Relaxed structures: F-43m CdS(110) on Pnma LaScO3(001)

2 cells of CdS(110) on 1 of LaScO3(001), with [001] along [100]; the film is strained by −1.3% and −2.5% in the plane and +2.0% along its normal. The learned potential PET-MAD placed the film on the substrate, for up to three pairs of terminations. DFT then relaxed up to 6 Å on each side of the interface, with the rest of the substrate held and the rest of the film rigid, and the same atoms of each slab alone.

The strained slab of F-43m CdS(110) alone (22 Cd and 22 S atoms), relaxed in r2SCAN+rVV10:
44
Lattice="5.7861 0 0 0 8.0829 0 0 0 34.56" pbc="T T F"
S 1.208 4.039 6.559
S 1.208 8.081 6.559
Cd 0.004 2.019 7.237
Cd 0.004 6.061 7.237
Cd 2.474 4.036 8.715
Cd 2.474 8.078 8.715
S 3.975 2.016 8.909
S 3.975 6.057 8.909
S 1.122 4.025 10.907
S 1.122 8.066 10.907
Cd 5.403 2.003 10.998
Cd 5.403 6.044 10.998
S 3.968 1.992 13.053
Cd 2.461 4.011 13.054
S 3.968 6.033 13.053
Cd 2.461 8.053 13.054
Cd 5.354 1.991 15.167
S 1.075 4.012 15.166
Cd 5.354 6.032 15.167
S 1.075 8.054 15.166
S 3.968 1.992 17.279
Cd 2.461 4.011 17.28
S 3.968 6.033 17.279
Cd 2.461 8.053 17.28
Cd 5.354 1.991 19.394
S 1.075 4.012 19.393
Cd 5.354 6.032 19.394
S 1.075 8.054 19.393
S 3.968 1.992 21.506
Cd 2.461 4.011 21.507
S 3.968 6.033 21.506
Cd 2.461 8.053 21.507
Cd 5.403 2.003 23.561
Cd 5.403 6.044 23.561
S 1.122 4.025 23.654
S 1.122 8.066 23.654
S 3.975 2.016 25.65
S 3.975 6.057 25.65
Cd 2.475 4.036 25.845
Cd 2.475 8.078 25.845
Cd 0.004 2.019 27.322
Cd 0.004 6.061 27.322
S 1.208 4.039 28
S 1.208 8.08 28

The interface (22 Cd, 14 La, 42 O, 22 S and 14 Sc atoms), relaxed in r2SCAN+rVV10:
114
Lattice="5.7861 0 0 0 8.0829 0 0 0 56" pbc="T T F"
O 3.635 0.083 7.212
O 1.977 3.937 7.28
O 0.246 6.12 7.723
La 2.69 6.165 8.123
La 3.037 2.162 8.171
Sc 0.191 4.121 8.198
Sc 5.449 8.001 8.171
O 5.593 2.027 8.452
O 4.074 4.418 9.247
O 4.284 7.495 9.656
O 1.315 7.734 9.697
O 1.11 4.314 9.954
O 2.726 2.021 10.482
La 0.249 2.026 11.036
Sc 2.928 4.052 11.02
La 5.61 6.052 10.957
Sc 2.899 8.072 11.041
O 3.047 6.041 11.603
O 4.588 0.496 12.23
O 4.627 3.619 12.15
O 1.713 0.427 12.693
O 1.713 3.614 12.693
O 0.188 6.062 13.285
Sc 0 0 13.849
La 3.147 2.021 13.787
Sc 0 4.041 13.849
La 2.639 6.062 13.912
O 5.598 2.021 14.414
O 4.073 4.469 15.006
O 4.073 7.655 15.006
O 1.18 4.469 15.529
O 1.18 7.655 15.529
O 2.705 2.021 16.122
La 5.532 6.062 16.623
Sc 2.893 0 16.686
La 0.254 2.021 16.748
Sc 2.893 4.041 16.686
O 3.081 6.062 17.25
O 4.606 0.427 17.842
O 4.606 3.614 17.842
O 1.713 0.427 18.365
O 1.713 3.614 18.365
O 0.188 6.062 18.958
Sc 0 0 19.522
La 3.147 2.021 19.46
Sc 0 4.041 19.522
La 2.639 6.062 19.584
O 5.598 2.021 20.086
O 4.073 4.469 20.679
O 4.073 7.655 20.679
O 1.203 4.434 21.199
O 1.203 7.69 21.199
O 2.735 2.021 21.814
La 5.519 6.062 22.262
Sc 2.907 0.015 22.382
La 0.292 2.021 22.392
Sc 2.907 4.026 22.382
O 3.032 6.062 22.913
O 4.751 0.256 23.325
O 4.752 3.786 23.325
O 1.782 0.476 24.15
O 1.783 3.565 24.15
O 0.247 6.062 24.715
Sc 5.657 0.013 25.072
Sc 5.658 4.028 25.073
La 2.646 6.061 25.242
O 5.327 2.021 25.537
La 2.909 2.018 25.56
O 4.028 4.439 26.169
O 4.025 7.687 26.167
S 1.215 4.129 27.504
Cd 5.111 6.062 27.485
S 1.212 7.993 27.504
Cd 5.637 2.021 27.799
S 3.959 2.017 29.619
Cd 2.518 4.104 29.64
Cd 2.517 8.014 29.64
S 4.055 6.059 29.757
Cd 5.358 2.014 31.74
S 1.129 0.029 31.755
S 1.13 4 31.755
Cd 5.48 6.056 31.825
S 4.011 2.013 33.87
Cd 2.503 4.033 33.871
S 4.011 6.054 33.87
Cd 2.503 8.074 33.871
Cd 5.396 2.012 35.984
S 1.117 4.033 35.983
Cd 5.396 6.053 35.984
S 1.117 8.075 35.983
S 4.011 2.013 38.097
Cd 2.503 4.033 38.098
S 4.011 6.054 38.097
Cd 2.503 8.074 38.098
Cd 5.396 2.012 40.211
S 1.117 4.033 40.21
Cd 5.396 6.053 40.211
S 1.117 8.075 40.21
S 4.011 2.013 42.324
Cd 2.503 4.033 42.325
S 4.011 6.054 42.324
Cd 2.503 8.074 42.325
Cd 5.446 2.024 44.378
Cd 5.446 6.065 44.378
S 1.165 0.004 44.471
S 1.165 4.046 44.471
S 4.018 2.037 46.468
S 4.018 6.078 46.468
Cd 2.517 0.016 46.663
Cd 2.517 4.057 46.663
Cd 0.047 2.04 48.14
Cd 0.047 6.082 48.14
S 1.251 0.019 48.818
S 1.251 4.06 48.818
